Relaxed structures: Fm-3m SrS(100) on Ia-3d Y3Al5O12(100)

8 cells of SrS(100) on 1 of Y3Al5O12(100), with [010] along [001]; the film is strained by −0.6% and −0.6% in the plane and +0.4% along its normal. The learned potential PET-MAD placed the film on the substrate, for up to three pairs of terminations. DFT then relaxed up to 6 Å on each side of the interface, with the rest of the substrate held and the rest of the film rigid, and the same atoms of each slab alone.

The interface (70 Al, 168 O, 48 S, 48 Sr and 42 Y atoms), relaxed in r2SCAN+rVV10:
376
Lattice="11.9803 0 0 0 11.9803 0 0 0 51.84" pbc="T T F"
O 3.439 8.163 6.622
Y 3.051 6.218 6.903
O 6.467 0.231 7.162
O 0.71 5.678 7.209
O 5.258 6.114 7.269
Al 8.243 7.058 7.278
O 7.055 8.278 7.542
O 9.736 7.795 7.717
O 8.181 5.45 7.82
O 1.259 9.338 7.803
O 10.672 3.393 7.867
O 4.756 2.677 7.963
O 2.216 1.452 8.116
Al 3.095 9.035 8.101
Al 6.03 1.472 8.231
O 3.797 10.694 8.214
Al 11.917 4.566 8.343
Y 6.052 10.543 8.299
Al 5.759 7.373 8.378
Y 0.175 7.465 8.364
Y 5.931 4.468 8.482
Y 0.064 1.6 8.553
O 7.38 2.679 8.649
Al 9.174 2.773 8.624
Al 3.051 2.941 8.627
O 3.469 4.728 8.742
O 9.759 1.133 8.79
O 2.385 7.197 8.84
Al 9.351 9.175 8.793
O 8.444 10.629 8.827
O 1.111 3.478 9.111
O 4.723 8.543 9.115
Al 0.687 10.15 9.186
O 11.034 9.409 9.317
O 5.476 0.472 9.644
O 11.26 5.708 9.58
Y 3.119 0.079 9.69
O 6.52 6.376 9.685
O 0.582 11.776 9.659
Al 9.02 11.941 9.839
Al 2.938 5.939 9.919
Y 8.964 5.95 9.936
O 9.313 3.623 10.241
O 8.681 8.306 10.242
O 2.216 9.74 10.203
O 3.353 2.392 10.319
O 5.647 4.16 10.816
O 6.375 10.197 10.811
O 11.594 1.82 10.865
O 0.379 7.727 10.899
O 7.821 0.639 11.02
O 1.749 5.366 11.096
O 4.16 6.527 11.064
O 10.181 11.38 11.09
Y 4.468 9.026 11.327
Al 5.993 0 11.375
Al 5.955 6.003 11.42
Al 11.968 5.985 11.427
Al 7.481 8.982 11.426
Al 0 0.039 11.467
Y 1.491 2.988 11.47
Al 4.508 2.977 11.479
Y 7.472 2.958 11.489
Al 10.475 3.022 11.461
Y 10.499 8.947 11.568
Al 1.444 8.953 11.555
O 1.763 0.623 11.839
O 7.78 5.383 11.795
O 10.187 6.591 11.816
O 4.196 11.361 11.76
O 6.319 7.794 12.039
O 5.641 1.784 12.1
O 11.581 4.232 12.06
O 0.322 10.181 12.118
O 9.354 2.389 12.653
O 3.363 3.601 12.653
O 2.627 8.379 12.653
O 8.617 9.591 12.653
Al 2.995 0 12.938
Y 8.985 0 12.938
Y 2.995 5.99 12.938
Al 8.985 5.99 12.938
O 11.374 0.368 13.223
O 5.384 5.622 13.223
O 0.606 6.359 13.223
O 6.596 11.612 13.223
O 1.213 2.627 13.829
O 7.203 3.363 13.829
O 10.768 8.617 13.829
O 4.777 9.354 13.829
O 3.601 1.213 14.067
O 9.591 4.777 14.067
O 8.379 7.203 14.067
O 2.389 10.768 14.067
Al 0 1.498 14.435
Y 5.99 1.498 14.435
Al 2.995 2.995 14.435
Al 8.985 2.995 14.435
Y 0 4.493 14.435
Al 5.99 4.493 14.435
Al 0 7.488 14.435
Y 5.99 7.488 14.435
Al 2.995 8.985 14.435
Al 8.985 8.985 14.435
Y 0 10.483 14.435
Al 5.99 10.483 14.435
O 8.379 1.213 14.804
O 2.389 4.777 14.804
O 3.601 7.203 14.804
O 9.591 10.768 14.804
O 10.768 2.627 15.041
O 4.777 3.363 15.041
O 1.213 8.617 15.041
O 7.203 9.354 15.041
O 0.606 0.368 15.648
O 6.596 5.622 15.648
O 11.374 6.359 15.648
O 5.384 11.612 15.648
Y 2.995 0 15.933
Al 8.985 0 15.933
Al 2.995 5.99 15.933
Y 8.985 5.99 15.933
O 2.627 2.389 16.218
O 8.617 3.601 16.218
O 9.354 8.379 16.218
O 3.363 9.591 16.218
O 6.359 1.782 16.824
O 0.368 4.208 16.824
O 5.622 7.772 16.824
O 11.612 10.198 16.824
O 10.198 0.606 17.062
O 4.208 5.384 17.062
O 1.782 6.596 17.062
O 7.772 11.374 17.062
Al 0 0 17.43
Al 5.99 0 17.43
Al 1.498 2.995 17.43
Y 4.493 2.995 17.43
Al 7.488 2.995 17.43
Y 10.483 2.995 17.43
Al 0 5.99 17.43
Al 5.99 5.99 17.43
Y 1.498 8.985 17.43
Al 4.493 8.985 17.43
Y 7.488 8.985 17.43
Al 10.483 8.985 17.43
O 4.208 0.606 17.799
O 10.198 5.384 17.799
O 7.772 6.596 17.799
O 1.782 11.374 17.799
O 0.368 1.782 18.036
O 6.359 4.208 18.036
O 11.612 7.772 18.036
O 5.622 10.198 18.036
O 8.617 2.389 18.643
O 2.627 3.601 18.643
O 3.363 8.379 18.643
O 9.354 9.591 18.643
Al 2.995 0 18.928
Y 8.985 0 18.928
Y 2.995 5.99 18.928
Al 8.985 5.99 18.928
O 6.596 0.368 19.213
O 0.606 5.622 19.213
O 5.384 6.359 19.213
O 11.374 11.612 19.213
O 4.777 2.627 19.82
O 10.768 3.363 19.82
O 7.203 8.617 19.82
O 1.213 9.354 19.82
O 2.389 1.213 20.057
O 8.379 4.777 20.057
O 9.591 7.203 20.057
O 3.601 10.768 20.057
Y 0 1.498 20.425
Al 5.99 1.498 20.425
Al 2.995 2.995 20.425
Al 8.985 2.995 20.425
Al 0 4.493 20.425
Y 5.99 4.493 20.425
Y 0 7.488 20.425
Al 5.99 7.488 20.425
Al 2.995 8.985 20.425
Al 8.985 8.985 20.425
Al 0 10.483 20.425
Y 5.99 10.483 20.425
O 9.591 1.213 20.794
O 3.601 4.777 20.794
O 2.389 7.203 20.794
O 8.379 10.768 20.794
O 7.203 2.627 21.031
O 1.213 3.363 21.031
O 4.777 8.617 21.031
O 10.768 9.354 21.031
O 5.384 0.368 21.638
O 11.374 5.622 21.638
O 6.596 6.359 21.638
O 0.606 11.612 21.638
Y 2.995 0 21.923
Al 8.985 0 21.923
Al 2.995 5.99 21.923
Y 8.985 5.99 21.923
O 3.363 2.389 22.208
O 9.354 3.601 22.208
O 8.617 8.379 22.208
O 2.627 9.591 22.208
O 11.641 1.771 22.85
O 5.64 4.206 22.766
O 0.357 7.759 22.795
O 6.359 10.206 22.819
O 7.769 0.61 23.041
O 1.773 5.385 23.065
O 4.201 6.591 23.071
O 10.211 11.402 23.061
Al 5.965 0.009 23.432
Y 1.527 3.047 23.38
Al 4.516 3.008 23.372
Y 7.471 2.992 23.377
Al 10.506 3.007 23.362
Al 5.961 5.995 23.436
Y 10.474 8.942 23.43
Al 1.487 8.965 23.376
Y 4.493 8.988 23.397
Al 7.493 8.995 23.441
Al 0.036 11.938 23.395
Al 0.028 5.988 23.451
O 1.779 0.558 23.821
O 7.771 5.341 23.751
O 10.21 6.55 23.782
O 4.186 11.409 23.814
O 5.636 1.818 24.02
O 6.33 7.805 24.035
O 0.354 10.164 24.014
O 11.606 4.181 24.074
O 3.385 3.652 24.527
O 9.399 2.317 24.556
O 2.627 8.378 24.553
O 8.673 9.644 24.593
Al 8.972 5.939 24.889
Y 8.947 11.923 24.924
Al 2.991 0.002 25.054
O 5.426 5.622 25.217
Y 3.022 6.008 25.179
O 6.589 11.695 25.188
O 11.353 0.22 25.286
O 0.591 6.357 25.251
O 1.236 2.479 25.751
O 10.826 8.623 25.838
O 7.219 3.389 25.864
O 8.398 7.222 25.882
Al 11.749 1.691 26.007
O 4.691 9.649 25.966
O 3.658 1.283 26.072
O 9.49 4.743 26.102
O 2.263 10.737 26.072
Al 3.102 3.039 26.194
Al 9.017 2.963 26.202
Al 2.958 8.986 26.23
Y 0.112 10.332 26.341
Y 5.912 1.592 26.42
Y 5.961 7.548 26.414
Y 0.093 4.509 26.48
Al 6.018 4.567 26.509
Al 0.022 7.446 26.544
Al 8.946 8.978 26.45
Al 6.099 10.557 26.457
O 2.256 4.541 26.741
O 3.765 7.421 26.702
O 7.19 9.294 26.778
O 8.375 1.373 26.876
O 10.706 2.668 26.913
O 9.395 10.829 26.891
O 4.749 3.43 26.953
O 1.294 8.575 26.997
O 6.692 5.731 27.662
O 11.397 6.24 27.693
Y 9.037 6.249 27.818
O 6.49 11.73 27.782
Al 8.328 11.88 27.862
O 9.292 8.276 28.071
Sr 3.044 3.004 30.042
S 8.953 11.944 30.019
S 6.072 2.806 30.103
S 0.027 2.996 30.073
Sr 5.917 5.841 30.074
Sr 0.074 6.061 30.134
S 5.926 8.837 30.135
Sr 2.941 8.859 30.052
S 2.924 11.937 30.111
Sr 8.968 8.933 30.239
S 11.97 9.106 30.222
Sr 5.814 11.813 30.19
Sr 9.019 2.915 30.277
S 2.985 5.923 30.267
Sr 0.065 0.023 30.352
S 8.987 5.819 30.415
S 3.002 2.917 33.13
Sr 5.976 2.914 33.141
Sr 5.951 8.867 33.143
S 9.001 2.887 33.185
Sr 0.034 2.994 33.158
Sr 2.999 5.93 33.182
S 5.997 5.886 33.189
S 11.963 5.954 33.196
Sr 0.002 8.932 33.185
S 2.977 8.935 33.156
S 8.968 8.934 33.233
Sr 2.991 11.911 33.164
S 5.989 11.885 33.185
S 11.935 11.963 33.214
Sr 8.972 5.928 33.287
Sr 8.944 11.896 33.262
Sr 2.986 2.928 36.203
S 5.981 2.928 36.203
Sr 8.976 2.928 36.203
S 11.972 2.928 36.203
S 2.986 5.923 36.203
Sr 5.981 5.923 36.203
S 8.976 5.923 36.203
Sr 11.972 5.923 36.203
Sr 2.986 8.918 36.203
S 5.981 8.918 36.203
Sr 8.976 8.918 36.203
S 11.972 8.918 36.203
S 2.986 11.913 36.203
Sr 5.981 11.913 36.203
S 8.976 11.913 36.203
Sr 11.972 11.913 36.203
S 2.986 2.928 39.229
Sr 5.981 2.928 39.229
S 8.976 2.928 39.229
Sr 11.972 2.928 39.229
Sr 2.986 5.923 39.229
S 5.981 5.923 39.229
Sr 8.976 5.923 39.229
S 11.972 5.923 39.229
S 2.986 8.918 39.229
Sr 5.981 8.918 39.229
S 8.976 8.918 39.229
Sr 11.972 8.918 39.229
Sr 2.986 11.913 39.229
S 5.981 11.913 39.229
Sr 8.976 11.913 39.229
S 11.972 11.913 39.229
S 5.986 2.931 42.239
S 11.976 2.931 42.239
S 2.99 5.926 42.239
S 8.98 5.926 42.239
S 5.986 8.921 42.239
S 11.976 8.921 42.239
S 2.99 11.916 42.239
S 8.98 11.916 42.239
Sr 2.991 2.93 42.255
Sr 8.981 2.93 42.255
Sr 5.986 5.925 42.255
Sr 11.976 5.925 42.255
Sr 2.991 8.92 42.255
Sr 8.981 8.92 42.255
Sr 5.986 11.915 42.255
Sr 11.976 11.915 42.255
S 2.99 2.93 45.246
Sr 5.985 2.929 45.201
S 8.98 2.93 45.246
Sr 11.975 2.929 45.201
Sr 2.99 5.924 45.201
S 5.985 5.925 45.246
Sr 8.98 5.924 45.201
S 11.975 5.925 45.246
S 2.99 8.92 45.246
Sr 5.985 8.919 45.201
S 8.98 8.92 45.246
Sr 11.975 8.919 45.201
Sr 2.99 11.914 45.201
S 5.985 11.915 45.246
Sr 8.98 11.914 45.201
S 11.975 11.915 45.246

The strained slab of Fm-3m SrS(100) alone (48 S and 48 Sr atoms), relaxed in r2SCAN+rVV10:
96
Lattice="11.9803 0 0 0 11.9803 0 0 0 28.8" pbc="T T F"
Sr 2.988 2.928 6.913
S 5.982 2.928 6.868
Sr 8.977 2.925 6.915
S 11.973 2.93 6.867
S 2.987 5.923 6.868
Sr 5.983 5.921 6.913
S 8.977 5.924 6.866
Sr 11.972 5.923 6.914
Sr 2.987 8.916 6.913
S 5.982 8.918 6.868
Sr 8.978 8.917 6.914
S 11.972 8.92 6.869
S 2.987 11.914 6.869
Sr 5.981 11.912 6.915
S 8.975 11.912 6.869
Sr 11.971 11.914 6.917
S 2.985 2.93 9.879
Sr 5.981 2.928 9.861
S 8.976 2.928 9.881
Sr 11.97 2.929 9.862
Sr 2.986 5.923 9.863
S 5.979 5.924 9.879
Sr 8.975 5.923 9.861
S 11.971 5.925 9.879
S 2.985 8.918 9.879
Sr 5.98 8.918 9.862
S 8.975 8.92 9.88
Sr 11.971 8.918 9.862
Sr 2.986 11.913 9.862
S 5.981 11.913 9.88
Sr 8.975 11.913 9.863
S 11.969 11.915 9.881
Sr 2.984 2.927 12.891
S 5.979 2.927 12.891
Sr 8.974 2.927 12.891
S 11.969 2.927 12.891
S 2.984 5.922 12.891
Sr 5.979 5.922 12.891
S 8.974 5.922 12.891
Sr 11.969 5.922 12.891
Sr 2.984 8.917 12.891
S 5.979 8.917 12.891
Sr 8.974 8.917 12.891
S 11.969 8.917 12.891
S 2.984 11.912 12.891
Sr 5.979 11.912 12.891
S 8.974 11.912 12.891
Sr 11.969 11.912 12.891
S 2.984 2.927 15.916
Sr 5.979 2.927 15.916
S 8.974 2.927 15.916
Sr 11.969 2.927 15.916
Sr 2.984 5.922 15.916
S 5.979 5.922 15.916
Sr 8.974 5.922 15.916
S 11.969 5.922 15.916
S 2.984 8.917 15.916
Sr 5.979 8.917 15.916
S 8.974 8.917 15.916
Sr 11.969 8.917 15.916
Sr 2.984 11.912 15.916
S 5.979 11.912 15.916
Sr 8.974 11.912 15.916
S 11.969 11.912 15.916
Sr 2.989 2.93 18.943
S 5.983 2.931 18.927
Sr 8.979 2.93 18.943
S 11.973 2.931 18.927
S 2.988 5.926 18.927
Sr 5.984 5.925 18.943
S 8.978 5.926 18.927
Sr 11.974 5.925 18.943
Sr 2.989 8.92 18.943
S 5.983 8.921 18.927
Sr 8.979 8.92 18.943
S 11.973 8.921 18.927
S 2.988 11.916 18.927
Sr 5.984 11.915 18.943
S 8.978 11.916 18.927
Sr 11.974 11.915 18.943
S 2.988 2.93 21.934
Sr 5.982 2.928 21.889
S 8.978 2.93 21.934
Sr 11.973 2.928 21.889
Sr 2.987 5.923 21.889
S 5.983 5.925 21.934
Sr 8.977 5.923 21.889
S 11.973 5.925 21.934
S 2.988 8.92 21.934
Sr 5.982 8.918 21.889
S 8.978 8.92 21.934
Sr 11.973 8.918 21.889
Sr 2.987 11.914 21.889
S 5.983 11.915 21.934
Sr 8.977 11.914 21.889
S 11.973 11.915 21.934
